Relaxed point defects in MnNi8Zn3N3 (Pmmm)

Each is one defect in a periodic cell, named by the atoms that it adds and removes. Nearby atoms may have rearranged, and its site needn't be the most stable one. Unless it was free, the lattice is the bulk crystal's, which may come from another functional.

One N vacancy (Mn6N17Ni48Zn18, net moment 1.1 μB), relaxed in r2SCAN:
89
Lattice="3.7559 7.4961 0 0 0 11.237 3.7559 -14.9921 -22.474" pbc="T T T"
Ni 5.636 -9.447 -20.577
Ni 3.76 -13.123 -18.723
N 5.634 -9.375 -18.72
Ni 5.63 -7.501 -18.673
Zn 3.763 -11.245 -16.856
Ni 5.632 -9.379 -16.856
Ni 5.64 -5.612 -16.856
Ni 3.76 -13.123 -14.988
Ni 3.757 -9.37 -14.983
N 5.634 -9.375 -14.991
Ni 5.63 -7.501 -15.038
N 5.636 -5.626 -14.989
Zn 3.761 -11.26 -13.194
Zn 3.754 -7.492 -13.217
Ni 5.636 -9.447 -13.134
Ni 5.651 -5.64 -13.135
Mn 3.899 -13.132 -11.237
N 5.633 -9.407 -11.237
Mn 3.755 -9.336 -11.237
Ni 5.662 -7.508 -11.237
Mn 3.756 -5.622 -11.237
N 5.703 -5.633 -11.237
Ni 5.677 -3.763 -11.237
N 5.634 -1.874 -11.237
Zn 3.761 -11.26 -9.28
Zn 3.754 -7.492 -9.257
Ni 5.651 -5.64 -9.339
Zn 3.758 -3.752 -9.257
Ni 5.634 -1.874 -9.331
Ni 3.757 -9.37 -7.491
N 1.875 -5.618 -7.485
Ni 3.756 -5.622 -7.49
N 5.636 -5.626 -7.485
Ni 3.755 -1.874 -7.491
N 5.634 -1.874 -7.482
Ni 1.881 -3.743 -7.436
Ni 5.636 -3.75 -7.431
Ni 5.632 0.002 -7.431
Zn 3.756 -7.497 -5.619
Ni 1.871 -5.632 -5.619
Zn 3.756 -3.748 -5.619
Ni 5.634 -1.874 -5.619
Zn 3.749 0.001 -5.619
N 1.875 -5.618 -3.752
Ni 1.881 -3.743 -3.801
Ni 5.636 -3.75 -3.806
N 1.877 -1.869 -3.754
N 5.634 -1.874 -3.755
Ni 5.632 0.002 -3.806
Ni 3.752 1.879 -3.751
Ni 3.756 -5.622 -3.747
Ni 3.755 -1.874 -3.746
Zn 3.758 -3.752 -1.98
Zn 3.75 0.016 -1.957
Zn 3.749 3.739 -1.964
Ni 1.861 -5.605 -1.898
Ni 5.634 -1.874 -1.906
Ni 1.876 -1.797 -1.897
Ni 1.878 1.874 -1.853
N 1.809 -5.611 0
Ni 1.85 -3.736 0
Mn 3.757 -1.908 0
N 1.879 -1.837 0
Ni 5.591 0.015 0
Ni 1.893 0.075 0
Mn 3.612 1.888 0
Ni 1.863 3.673 0
Mn 3.756 5.622 0
Ni 1.861 -5.605 1.898
Ni 1.876 -1.797 1.897
Ni 1.878 1.874 1.853
Zn 0.007 0.009 1.964
Zn 3.75 0.016 1.957
Zn 3.749 3.739 1.964
N 1.878 1.874 3.738
Ni 3.756 5.622 3.747
N 1.877 -1.869 3.754
Ni 1.881 0.01 3.754
Ni 3.752 1.879 3.751
Ni 1.875 3.739 3.754
Ni 1.88 -1.865 5.619
Zn 0.005 -0.001 5.619
Ni 1.878 1.874 5.619
Zn 3.751 3.749 5.619
Ni 1.881 0.01 7.483
N 1.878 1.874 7.499
Ni 1.875 3.739 7.483
Ni 3.756 5.622 7.49
Zn 0.007 0.009 9.273
